Relaxed structures from a DFT study of interstitial H in amorphous In-Ga-Zn oxide (In:Ga:Zn = 2:1:1)

They can include metastable forms and reference structures, such as a clean host or a free molecule. Learned potentials proposed many of the starting structures, and made any amorphous part.

A periodic cell (Ga18HIn36O99Zn18, charge +1), relaxed in r2SCAN:
172
Lattice="12.996 0 0 0 12.996 0 0 0 12.996" pbc="T T T"
In 1.217 0.638 0.02
O 3.007 6.44 0.021
In 0.855 6.724 0.003
O 5.275 8.513 0.06
Zn 4.128 11.746 0.052
O 3.237 1.009 0.159
O 10.97 12.474 0.308
O 10.441 2.212 0.394
In 10.507 6.523 0.406
O 8.369 12.604 0.413
In 7.312 8.624 0.54
O 5.532 12.857 0.829
In 12.073 3.565 1.083
Zn 8.853 3.657 1.088
In 4.814 6.742 1.083
Zn 5.96 3.854 1.231
O 9.034 7.73 1.204
Ga 9.714 0.665 1.264
O 1.041 10.448 1.279
Zn 2.506 4.383 1.427
Ga 2.533 9.108 1.379
O 8.113 1.931 1.505
O 0.626 5.056 1.527
O 10.403 4.746 1.725
O 3.674 10.754 1.792
Zn 7.049 12.052 1.786
O 1.177 7.846 1.873
In 4.239 1.177 2.023
O 7.041 10.17 2.013
O 1.032 0.392 2.055
O 11.557 7.329 2.125
O 6.449 7.466 2.322
O 4.067 5.279 2.422
O 3.795 8.19 2.412
O 7.426 4.456 2.463
O 2.759 2.822 2.632
O 10.861 10.131 2.598
In 12.806 9.397 2.68
O 5.467 2.632 2.813
In 5.255 9.599 2.817
In 2.091 11.788 2.801
O 12.185 2.492 2.92
In 9.859 8.311 2.969
O 10.052 0.341 3.061
In 0.145 6.349 3.206
Ga 7.217 6.102 3.259
O 6.927 0.068 3.447
In 7.416 2.197 3.469
Ga 10.123 4.893 3.54
In 1.123 1.903 3.561
Zn 4.175 3.762 3.722
Zn 3.527 6.689 3.733
O 3.351 0.25 3.811
Zn 10.283 11.492 3.801
Ga 10.815 1.794 3.892
O 8.989 6.317 3.896
O 1.022 10.607 4.035
O 9.531 3.2 4.131
O 11.701 5.27 4.364
O 1.831 6.082 4.437
O 12.902 8.133 4.52
O 5.787 10.236 4.816
Ga 6.935 11.864 4.815
O 6.349 6.366 4.895
O 9.711 8.782 4.939
O 0.88 3.152 5.23
O 3.659 7.994 5.176
O 8.705 11.524 5.213
O 1.03 0.535 5.384
O 11.46 11.255 5.429
O 7.223 2.693 5.52
O 4.188 4.473 5.453
Ga 2.913 0.392 5.67
O 10.908 1.38 5.678
Zn 8.898 6.964 5.817
In 5.616 8.166 5.769
In 2.119 4.611 5.942
In 1.651 7.843 5.888
In 11.596 9.036 5.894
In 0.521 11.523 5.867
O 5.892 12.629 6.13
Ga 11.808 5.498 6.196
Zn 10.277 12.634 6.306
Zn 12.738 2.086 6.362
In 9.258 3.142 6.377
In 6.103 4.902 6.391
Zn 8.901 9.971 6.359
O 2.805 11.678 6.409
O 10.742 6.948 6.587
O 7.624 8.447 6.564
In 5.853 1.663 6.716
O 0.457 6.066 6.727
O 3.735 1.571 6.829
O 8.272 5.066 6.798
O 0.608 9.513 6.841
In 4.731 11.076 6.882
O 11.207 3.957 6.951
O 4.971 9.11 7.572
O 10.47 9.56 7.648
O 5.528 3.558 7.883
O 5.942 6.625 7.881
O 2.446 7.295 7.852
O 2.205 4.349 7.972
O 9.481 12.237 7.968
O 12.756 11.959 8.082
O 12.616 1.934 8.259
O 9.6 2.41 8.293
Zn 10.534 7.715 8.334
Ga 7.151 8.005 8.291
O 7.022 1.346 8.406
In 3.539 2.99 8.645
Zn 8.474 5.339 8.713
Ga 3.743 8.233 8.683
In 1.139 10.444 8.695
Ga 11.3 3.197 8.771
In 1.05 5.97 8.765
O 5.36 11.554 8.871
O 8.766 7.268 9.023
In 10.941 11.169 9.034
In 0.76 0.649 9.348
In 8.814 0.73 9.319
Zn 5.74 0.311 9.442
Zn 5.351 5.771 9.505
O 12.092 7.235 9.491
O 2.811 9.567 9.546
O 2.189 12.195 9.471
Zn 6.588 2.977 9.61
O 12.572 4.524 9.567
O 7.394 9.261 9.566
O 9.979 4.753 9.78
Zn 3.751 11.254 9.865
O 4.848 1.89 9.987
O 7.058 4.877 10.084
O 2.06 2.262 10.176
O 4.136 4.532 10.281
O 4.41 7.5 10.29
O 12.8 10.092 10.303
Ga 11.374 5.756 10.531
O 11.02 2.597 10.63
O 10.218 9.708 10.582
In 6.634 10.777 10.642
O 10.181 12.605 10.571
Ga 8.734 8.368 10.721
Ga 11.725 8.561 10.843
O 7.109 12.761 10.806
O 8.115 2.215 10.92
O 1.47 5.841 10.883
Ga 9.445 3.473 11.079
In 0.782 3.691 11.121
H 2.199 12.112 11.206
O 0.131 0.087 11.283
O 10.327 7.248 11.396
Ga 3.196 5.454 11.511
O 4.72 10.614 11.472
Ga 4.149 8.779 11.643
In 3.877 2.425 11.736
In 11.366 0.981 11.842
Ga 7.297 5.559 11.825
O 7.567 7.349 11.754
O 8.073 9.964 12.047
O 2.246 11.795 12.15
In 0.844 10.199 12.163
In 9.628 11.322 12.192
O 12.028 5.36 12.299
O 8.861 4.673 12.409
O 12.695 8.392 12.401
O 2.589 3.888 12.483
O 2.533 8.971 12.502
In 7.032 1.056 12.561
O 0.135 2.449 12.682
O 5.658 2.559 12.815
O 5.861 5.33 12.93

A periodic cell (Ga18HIn36O99Zn18, charge +1), relaxed in HSE06:
172
Lattice="12.996 0 0 0 12.996 0 0 0 12.996" pbc="T T T"
In 1.206 0.669 0.017
O 3.009 6.441 0.003
In 0.862 6.707 0.021
O 3.225 1.009 0.148
O 5.292 8.483 0.058
Zn 4.105 11.744 0.055
O 10.938 12.469 0.278
O 10.457 2.203 0.402
In 10.54 6.559 0.419
O 8.357 12.621 0.407
In 7.327 8.606 0.533
O 5.509 12.866 0.829
In 12.068 3.574 1.085
Zn 8.863 3.666 1.108
In 4.817 6.726 1.085
Zn 5.981 3.836 1.223
O 9.071 7.77 1.202
Ga 9.714 0.666 1.261
O 1.043 10.424 1.293
Zn 2.498 4.369 1.438
Ga 2.539 9.096 1.392
O 8.123 1.934 1.517
O 0.624 5.064 1.534
O 10.413 4.763 1.724
O 3.663 10.747 1.793
Zn 7.029 12.049 1.767
O 1.186 7.838 1.887
O 1.044 0.392 2.042
In 4.224 1.177 2.016
O 7.025 10.162 1.962
O 11.571 7.33 2.146
O 6.464 7.44 2.299
O 4.048 5.285 2.421
O 3.815 8.187 2.412
O 7.418 4.453 2.474
O 2.759 2.809 2.639
O 10.898 10.121 2.626
In 12.83 9.392 2.707
O 5.467 2.61 2.808
In 5.261 9.603 2.78
In 2.089 11.788 2.788
O 12.199 2.496 2.913
In 9.882 8.318 2.973
O 10.073 0.349 3.05
In 0.152 6.354 3.219
Ga 7.215 6.096 3.271
O 6.929 0.033 3.444
In 7.407 2.147 3.461
Ga 10.135 4.905 3.541
In 1.122 1.896 3.553
Zn 4.193 3.766 3.711
Zn 3.515 6.695 3.744
O 3.352 0.238 3.787
Zn 10.311 11.502 3.8
Ga 10.822 1.807 3.885
O 8.988 6.318 3.893
O 1.039 10.617 4.03
O 9.56 3.219 4.136
O 11.708 5.29 4.37
O 1.82 6.08 4.454
O 12.919 8.14 4.544
O 5.803 10.213 4.762
Ga 6.939 11.839 4.814
O 6.343 6.395 4.904
O 9.732 8.773 4.935
O 0.91 3.127 5.23
O 3.646 7.983 5.199
O 8.713 11.516 5.202
O 1.046 0.517 5.369
O 4.186 4.494 5.443
O 11.487 11.254 5.436
O 7.293 2.571 5.503
Ga 2.928 0.394 5.648
O 10.936 1.373 5.66
In 5.608 8.214 5.741
Zn 8.899 6.974 5.809
In 2.119 4.601 5.931
In 1.65 7.833 5.916
In 11.604 9.048 5.897
In 0.546 11.511 5.86
O 5.911 12.593 6.144
Ga 11.805 5.507 6.203
Zn 8.909 9.963 6.342
Zn 10.291 12.636 6.299
Zn 12.745 2.066 6.353
In 9.246 3.157 6.366
In 6.054 4.974 6.432
O 2.817 11.692 6.402
O 10.737 6.95 6.593
O 7.614 8.456 6.558
In 5.881 1.647 6.707
O 0.456 6.054 6.744
O 3.771 1.563 6.797
O 8.229 5.051 6.8
O 0.615 9.527 6.848
In 4.715 11.105 6.928
O 11.186 3.974 6.952
O 4.955 9.133 7.546
O 10.476 9.567 7.638
O 5.535 3.545 7.85
O 5.931 6.647 7.903
O 2.437 7.287 7.87
O 2.222 4.34 7.953
O 9.483 12.257 7.961
O 12.724 11.952 8.118
O 12.625 1.942 8.256
O 9.601 2.42 8.272
Zn 10.541 7.725 8.338
Ga 7.152 8.02 8.282
O 7.018 1.34 8.41
In 3.56 3.001 8.636
Zn 8.473 5.353 8.713
Ga 3.732 8.255 8.667
In 1.098 10.45 8.719
Ga 11.298 3.196 8.761
In 1.062 5.938 8.766
O 5.318 11.567 8.906
O 8.761 7.285 9.018
In 10.909 11.172 9.026
In 8.823 0.752 9.295
In 0.75 0.66 9.353
Zn 5.755 0.318 9.463
O 12.083 7.232 9.508
O 2.786 9.581 9.507
O 2.151 12.198 9.487
Zn 6.576 2.988 9.6
O 12.565 4.515 9.578
Zn 5.357 5.828 9.56
O 7.373 9.261 9.572
O 9.975 4.763 9.79
Zn 3.709 11.25 9.896
O 4.838 1.901 9.981
O 7.053 4.886 10.088
O 2.069 2.275 10.16
O 4.136 4.551 10.269
O 4.424 7.55 10.27
O 12.815 10.079 10.352
Ga 11.373 5.758 10.543
O 10.991 2.585 10.617
O 10.223 9.71 10.565
In 6.609 10.767 10.647
O 10.156 12.611 10.559
Ga 8.732 8.373 10.719
O 7.088 12.739 10.83
O 8.107 2.202 10.9
O 1.468 5.797 10.881
Ga 11.725 8.558 10.857
Ga 9.425 3.471 11.061
In 0.792 3.676 11.108
H 2.136 12.107 11.215
O 0.122 0.162 11.288
O 10.324 7.262 11.409
Ga 3.186 5.42 11.521
O 4.707 10.605 11.483
In 3.881 2.41 11.733
Ga 4.16 8.768 11.661
In 11.338 0.984 11.834
Ga 7.303 5.551 11.834
O 7.582 7.339 11.759
O 8.072 9.96 12.032
In 0.851 10.162 12.193
In 9.59 11.343 12.167
O 2.199 11.797 12.155
O 12.018 5.384 12.313
O 8.839 4.635 12.405
O 12.708 8.357 12.408
O 2.612 3.867 12.491
O 2.55 8.973 12.518
In 7.027 1.05 12.553
O 0.144 2.49 12.689
O 5.663 2.544 12.802
O 5.864 5.324 12.932

A periodic cell (Ga18HIn36O99Zn18, charge +1), relaxed in r2SCAN:
172
Lattice="12.996 0 0 0 12.996 0 0 0 12.996" pbc="T T T"
O 5.64 2.49 0.044
In 0.842 6.716 0.012
O 3.312 0.928 0.12
O 10.386 2.29 0.143
O 5.314 8.427 0.142
Zn 4.16 11.696 0.124
O 2.986 6.241 0.194
O 11.024 12.535 0.276
In 10.47 6.465 0.414
In 7.348 8.599 0.514
O 8.426 12.604 0.469
O 5.627 12.798 0.821
In 12.061 3.557 0.968
In 4.844 6.684 1.147
Ga 9.775 0.729 1.202
Zn 8.762 3.764 1.211
O 8.979 7.614 1.235
O 1.049 10.381 1.168
Zn 5.949 3.884 1.37
Zn 2.511 4.426 1.417
Ga 2.533 9.046 1.41
O 8.186 1.956 1.544
O 0.599 5.031 1.514
O 10.413 4.724 1.766
O 3.684 10.647 1.786
Zn 7.11 12.003 1.842
O 1.007 0.377 1.87
In 4.368 1.187 1.923
O 1.147 7.815 1.88
O 7.117 10.121 1.968
O 11.527 7.353 2.105
O 6.447 7.463 2.395
O 2.786 2.82 2.544
O 4.164 5.227 2.513
O 3.784 8.121 2.461
O 7.41 4.483 2.562
In 12.745 9.392 2.574
O 10.787 10.14 2.56
In 2.035 11.754 2.623
O 12.131 2.465 2.797
In 5.318 9.511 2.757
O 5.513 2.578 2.931
O 10.03 0.371 3.02
In 9.8 8.32 2.956
In 0.122 6.35 3.194
In 1.085 1.915 3.356
Ga 7.162 6.111 3.384
O 3.401 0.164 3.53
In 7.457 2.042 3.513
O 6.855 12.965 3.525
Ga 10.11 4.903 3.572
Zn 4.141 3.693 3.735
Zn 3.553 6.665 3.786
Zn 10.212 11.507 3.78
Ga 10.817 1.803 3.873
O 0.922 10.637 3.894
O 8.957 6.314 3.966
O 9.554 3.208 4.157
O 11.697 5.282 4.376
O 1.821 6.055 4.414
O 12.882 8.132 4.499
O 5.849 10.121 4.701
O 9.666 8.817 4.926
Ga 6.809 11.757 4.914
O 6.211 6.383 4.979
O 1.046 0.544 5.141
O 0.878 3.134 5.111
Ga 2.937 0.336 5.299
O 3.625 7.851 5.31
O 8.639 11.557 5.256
O 11.425 11.279 5.382
O 10.965 1.359 5.644
O 7.366 2.483 5.554
O 4.096 4.138 5.568
In 0.508 11.55 5.74
Zn 8.884 7.04 5.828
In 11.571 9.079 5.833
In 2.009 4.613 5.932
In 1.61 7.848 5.898
In 5.526 8.334 5.889
H 3.838 2.614 5.985
O 2.773 11.679 6.056
Ga 11.781 5.531 6.202
O 3.83 1.649 6.332
Zn 12.8 2.014 6.25
O 5.78 12.501 6.298
Zn 10.259 12.648 6.305
In 9.268 3.145 6.389
Zn 8.886 10.013 6.389
In 6.03 4.976 6.503
O 10.721 6.981 6.575
O 7.593 8.482 6.594
O 0.448 6.067 6.735
O 0.597 9.565 6.749
In 6.001 1.547 6.762
O 8.204 5.025 6.875
O 11.165 4.015 6.984
In 4.319 11.365 7.366
O 4.722 9.32 7.625
O 10.484 9.573 7.623
O 5.532 3.464 7.855
O 5.892 6.715 7.921
O 2.277 4.481 7.975
O 2.267 7.514 7.996
O 12.769 11.974 8.007
O 9.504 12.234 7.982
O 12.744 1.971 8.155
O 9.66 2.349 8.266
Zn 10.563 7.746 8.326
Ga 7.232 7.967 8.319
O 7.055 1.339 8.514
In 1.13 10.428 8.6
Ga 11.354 3.142 8.73
In 3.623 3.247 8.836
Zn 8.551 5.278 8.778
In 1.013 6.029 8.808
Ga 3.618 8.407 8.81
O 2.457 12.219 8.78
O 8.816 7.239 9.043
In 10.989 11.165 9.025
In 0.923 0.603 9.147
O 5.152 11.68 9.234
In 8.878 0.723 9.364
O 12.081 7.201 9.495
Zn 5.785 0.39 9.642
O 12.586 4.519 9.555
O 7.415 9.271 9.553
Zn 6.698 3.024 9.65
Zn 5.42 6.003 9.672
O 2.672 9.682 9.789
O 9.961 4.671 9.928
O 4.946 2.031 10.09
O 2.135 2.253 10.089
O 7.043 4.92 10.099
O 12.789 10.092 10.21
O 4.194 4.684 10.334
O 4.422 7.612 10.307
Zn 3.427 11.489 10.338
O 11.123 2.515 10.548
Ga 11.351 5.729 10.545
O 10.238 9.697 10.565
In 6.61 10.772 10.644
O 10.241 12.573 10.57
Ga 8.761 8.39 10.736
Ga 11.743 8.565 10.833
O 1.447 5.833 10.941
O 7.222 12.736 10.866
O 8.164 2.228 10.999
O 0.26 0.029 11.053
In 0.769 3.594 11.065
Ga 9.613 3.345 11.321
O 10.353 7.254 11.426
Ga 3.14 5.413 11.586
O 4.807 10.548 11.612
O 7.56 7.339 11.713
Ga 4.222 8.786 11.732
In 11.52 0.91 11.754
In 3.941 2.412 11.832
Ga 7.346 5.538 11.858
O 8.115 9.946 12.033
In 1.054 10.127 11.991
O 2.415 11.714 12.042
In 9.635 11.345 12.199
O 11.984 5.285 12.311
O 12.788 8.4 12.325
O 2.549 3.8 12.44
O 8.89 4.692 12.491
O 2.582 8.767 12.549
In 7.087 1.049 12.615
O 0.155 2.329 12.624
In 1.335 0.466 12.819
O 5.91 5.293 12.972

A periodic cell (Ga18HIn36O99Zn18, charge +1), relaxed in HSE06:
172
Lattice="12.996 0 0 0 12.996 0 0 0 12.996" pbc="T T T"
In 0.837 6.714 0.026
O 3.298 0.989 0.123
O 2.978 6.324 0.145
O 5.315 8.398 0.115
Zn 4.139 11.684 0.111
O 10.44 2.221 0.322
O 10.993 12.483 0.262
In 10.498 6.508 0.425
In 7.343 8.588 0.508
O 8.412 12.597 0.459
O 5.591 12.816 0.801
In 12.069 3.547 1.024
In 4.829 6.673 1.145
Ga 9.776 0.672 1.239
Zn 8.841 3.686 1.181
O 9.016 7.674 1.229
O 1.035 10.377 1.188
Zn 6.016 3.843 1.312
Ga 2.53 9.045 1.391
Zn 2.489 4.378 1.453
O 0.599 5.035 1.534
O 8.159 1.924 1.553
O 10.423 4.746 1.752
O 3.667 10.632 1.763
Zn 7.068 12.002 1.811
O 1.047 0.391 1.877
In 4.327 1.168 1.934
O 1.153 7.814 1.891
O 7.065 10.118 1.926
O 11.543 7.35 2.127
O 6.444 7.435 2.371
O 3.787 8.125 2.442
O 7.432 4.473 2.528
O 4.08 5.238 2.493
O 2.763 2.776 2.624
In 12.775 9.383 2.608
O 10.833 10.121 2.604
In 2.032 11.753 2.62
In 5.292 9.521 2.732
O 12.15 2.484 2.867
O 5.505 2.572 2.872
O 10.056 0.353 3.046
In 9.835 8.317 2.965
In 0.124 6.352 3.21
In 1.066 1.887 3.435
Ga 7.169 6.092 3.357
O 3.534 0.019 3.502
In 7.426 2.016 3.493
O 6.881 12.939 3.513
Ga 10.108 4.91 3.559
Zn 4.17 3.71 3.714
Zn 3.497 6.686 3.765
Zn 10.238 11.493 3.801
Ga 10.799 1.809 3.882
O 8.956 6.32 3.947
O 0.985 10.595 3.901
O 9.561 3.226 4.156
O 11.689 5.298 4.379
O 1.799 6.043 4.441
O 12.894 8.126 4.539
O 5.861 10.096 4.671
O 9.72 8.795 4.933
Ga 6.849 11.726 4.885
O 1.183 0.431 5.012
O 6.224 6.357 4.965
O 0.875 3.083 5.209
O 8.667 11.515 5.238
Ga 3.033 0.242 5.252
O 3.616 7.864 5.297
O 11.482 11.29 5.391
O 7.392 2.415 5.529
O 4.103 4.15 5.552
O 10.912 1.389 5.664
In 0.567 11.537 5.72
Zn 8.9 7.04 5.811
In 5.542 8.294 5.821
H 3.865 2.552 5.929
In 2.024 4.593 5.932
In 1.614 7.84 5.926
In 11.603 9.106 5.854
O 2.843 11.653 6.139
O 3.917 1.594 6.232
Ga 11.78 5.537 6.204
O 5.852 12.461 6.287
Zn 10.32 12.635 6.328
Zn 12.58 2.305 6.369
In 9.257 3.13 6.382
Zn 8.901 9.982 6.376
In 6.015 4.97 6.504
O 10.7 6.945 6.612
O 7.592 8.464 6.57
In 6.026 1.519 6.746
O 0.442 6.057 6.753
O 0.624 9.587 6.769
O 11.219 3.963 6.948
O 8.187 4.976 6.856
In 4.451 11.271 7.319
O 4.822 9.242 7.605
O 10.497 9.583 7.617
O 5.515 3.447 7.838
O 5.929 6.675 7.927
O 2.262 4.453 7.967
O 2.308 7.451 7.975
O 12.706 11.989 8.04
O 9.505 12.258 7.984
O 12.653 1.993 8.252
O 9.62 2.411 8.295
Zn 10.559 7.761 8.339
Ga 7.198 8.003 8.3
O 7.04 1.318 8.504
In 1.112 10.507 8.617
Zn 8.507 5.331 8.746
Ga 11.3 3.195 8.812
In 1.021 6.008 8.805
Ga 3.632 8.394 8.771
In 3.614 3.262 8.853
O 2.352 12.292 8.864
O 8.791 7.276 9.03
In 10.965 11.183 9.034
In 0.857 0.649 9.202
O 5.121 11.676 9.212
In 8.869 0.738 9.347
O 12.086 7.226 9.508
O 7.394 9.287 9.549
Zn 5.77 0.382 9.635
Zn 6.654 3.014 9.637
O 12.569 4.533 9.592
Zn 5.423 6.006 9.678
O 2.705 9.709 9.667
O 9.978 4.731 9.852
O 4.905 2.02 10.069
O 2.119 2.307 10.117
O 7.052 4.911 10.107
O 4.192 4.693 10.336
O 4.421 7.626 10.287
O 12.819 10.111 10.257
Zn 3.391 11.496 10.32
O 10.247 9.708 10.545
O 11.034 2.565 10.632
Ga 11.363 5.768 10.565
In 6.584 10.768 10.644
O 10.212 12.606 10.572
Ga 8.752 8.402 10.727
Ga 11.758 8.587 10.844
O 1.454 5.798 10.926
O 7.185 12.723 10.869
O 8.133 2.216 10.96
O 0.205 0.114 11.114
In 0.785 3.631 11.095
Ga 9.496 3.431 11.181
O 10.347 7.277 11.43
Ga 3.147 5.422 11.594
O 4.786 10.546 11.593
O 7.576 7.334 11.72
Ga 4.213 8.78 11.724
In 11.461 0.951 11.813
In 3.952 2.432 11.828
Ga 7.329 5.542 11.867
O 8.111 9.94 12.015
In 1.021 10.166 12.041
O 2.386 11.748 12.051
In 9.609 11.352 12.17
O 11.995 5.353 12.33
O 12.789 8.394 12.341
O 2.597 3.828 12.485
O 8.868 4.656 12.462
O 2.573 8.829 12.526
In 7.081 1.025 12.606
O 0.156 2.395 12.643
In 1.331 0.518 12.829
O 5.696 2.508 12.942
O 5.895 5.298 12.97

A periodic cell (Ga18HIn36O99Zn18, charge +1), relaxed in r2SCAN:
172
Lattice="12.996 0 0 0 12.996 0 0 0 12.996" pbc="T T T"
O 5.975 5.282 0.011
In 0.859 6.768 0.006
O 10.377 2.26 0.141
O 5.638 2.538 0.058
O 5.228 8.359 0.115
O 3.005 5.978 0.208
Zn 4.172 11.531 0.243
O 11.012 12.501 0.259
In 10.542 6.534 0.437
In 7.283 8.567 0.495
O 8.396 12.593 0.481
O 5.522 12.818 0.801
In 12.046 3.55 0.878
Zn 2.264 4.254 0.965
In 4.801 6.642 1.142
O 9.052 7.753 1.121
Ga 9.768 0.71 1.193
Zn 8.813 3.74 1.191
O 1.037 10.363 1.314
Zn 6.047 3.916 1.417
O 8.163 1.937 1.508
O 0.536 5.022 1.477
In 4.356 1.407 1.598
Ga 2.519 9.016 1.584
O 1.208 0.468 1.7
O 10.436 4.721 1.749
Zn 7.036 12.04 1.838
O 1.121 7.787 1.94
O 7.006 10.163 1.88
O 3.633 10.655 1.986
O 11.495 7.345 2.21
O 2.901 3.06 2.308
O 6.54 7.519 2.349
O 3.788 8.032 2.548
O 7.51 4.381 2.628
O 10.739 10.118 2.616
In 12.685 9.375 2.651
In 1.95 11.841 2.689
O 12.26 2.469 2.781
O 4.916 5.386 2.825
In 5.348 9.413 2.795
O 5.473 2.49 2.941
O 10.078 0.399 3.007
In 9.702 8.287 2.965
In 1.279 2.029 3.187
In 0.132 6.314 3.196
Ga 6.992 6.04 3.349
In 7.459 2.033 3.49
O 6.84 12.957 3.531
Ga 10.096 4.917 3.552
Zn 4.226 3.744 3.707
Zn 10.172 11.515 3.784
O 2.765 0.586 3.869
Ga 10.919 1.815 3.858
O 8.906 6.293 3.893
Zn 3.716 6.531 3.974
O 0.794 10.821 4.002
O 9.634 3.189 4.171
O 11.717 5.232 4.377
O 1.854 6.003 4.392
O 12.881 8.13 4.512
O 5.755 10.175 4.715
O 9.56 8.777 4.941
Ga 6.801 11.775 4.936
O 6.41 6.563 5.074
H 3.632 11.334 5.086
O 1.189 2.809 5.192
O 8.628 11.562 5.235
O 4.141 4.524 5.436
O 3.622 7.85 5.397
O 11.307 11.217 5.436
O 7.386 2.422 5.529
O 11.093 1.28 5.604
Ga 2.736 0.622 5.71
Zn 8.732 7.009 5.777
In 11.478 8.994 5.832
O 3.099 11.66 5.828
In 2.054 4.564 5.929
In 1.588 7.824 5.886
In 0.317 11.501 5.928
In 5.51 8.42 5.964
Ga 11.762 5.54 6.197
Zn 10.178 12.675 6.282
O 1.065 0.376 6.447
Zn 12.783 2.028 6.379
In 9.223 3.187 6.36
Zn 8.859 10.036 6.412
O 5.867 12.467 6.383
In 5.992 5.088 6.496
O 10.66 6.956 6.557
In 5.952 1.569 6.74
O 0.454 6.05 6.725
O 7.537 8.58 6.672
O 0.537 9.511 6.747
O 3.826 1.493 6.901
O 8.198 5.061 6.864
O 11.179 3.989 6.951
In 4.369 11.427 7.503
O 10.421 9.525 7.636
O 4.696 9.352 7.726
O 5.59 3.541 7.798
O 2.364 4.577 7.98
O 5.842 6.76 7.977
O 9.453 12.224 7.962
O 2.123 7.751 8.071
O 9.605 2.358 8.233
O 12.703 11.702 8.155
O 12.673 2.024 8.311
Zn 10.514 7.701 8.333
Ga 7.195 8.004 8.373
O 7.044 1.324 8.482
In 3.613 3.029 8.544
O 2.455 11.823 8.629
Ga 11.248 3.193 8.736
In 1.138 10.058 8.7
In 0.935 0.383 8.819
Zn 8.555 5.293 8.774
In 1.006 6.08 8.816
Ga 3.65 8.353 8.892
In 10.887 11.11 9.028
O 8.769 7.239 9.063
In 8.848 0.712 9.343
O 5.103 11.72 9.396
Zn 6.728 3.036 9.535
O 12.044 7.216 9.49
O 12.66 4.558 9.588
O 7.4 9.307 9.599
Zn 5.797 0.425 9.686
O 2.174 1.982 9.725
Zn 5.411 5.878 9.665
O 10.029 4.638 9.85
O 4.999 2.09 10.009
O 7.072 4.895 10.098
O 2.771 9.537 10.068
O 4.142 4.599 10.337
O 4.354 7.434 10.376
O 12.884 9.969 10.364
Zn 3.372 11.431 10.401
O 11.157 2.527 10.572
Ga 11.388 5.721 10.563
O 10.248 9.706 10.592
O 10.203 12.558 10.563
In 0.657 3.074 10.679
In 6.575 10.773 10.732
Ga 8.75 8.39 10.76
O 0.316 0.13 10.88
O 1.479 6.427 10.886
Ga 11.727 8.533 10.903
O 7.229 12.736 10.894
O 8.188 2.214 10.977
Ga 9.625 3.332 11.32
Ga 2.979 5.544 11.367
O 10.316 7.239 11.402
In 11.531 0.835 11.714
In 4.041 2.767 11.659
O 7.524 7.333 11.694
Ga 4.083 8.747 11.715
O 4.79 10.485 11.709
Ga 7.37 5.533 11.855
O 2.234 3.846 11.988
O 8.101 9.93 12.05
O 2.424 11.658 12.145
In 1.024 10.059 12.156
In 9.607 11.323 12.212
O 11.963 5.335 12.329
O 8.908 4.666 12.459
O 12.623 8.407 12.514
In 1.425 0.496 12.633
In 7.106 1.079 12.59
O 0.112 2.252 12.568
O 2.525 8.665 12.726
O 3.303 1.232 12.821
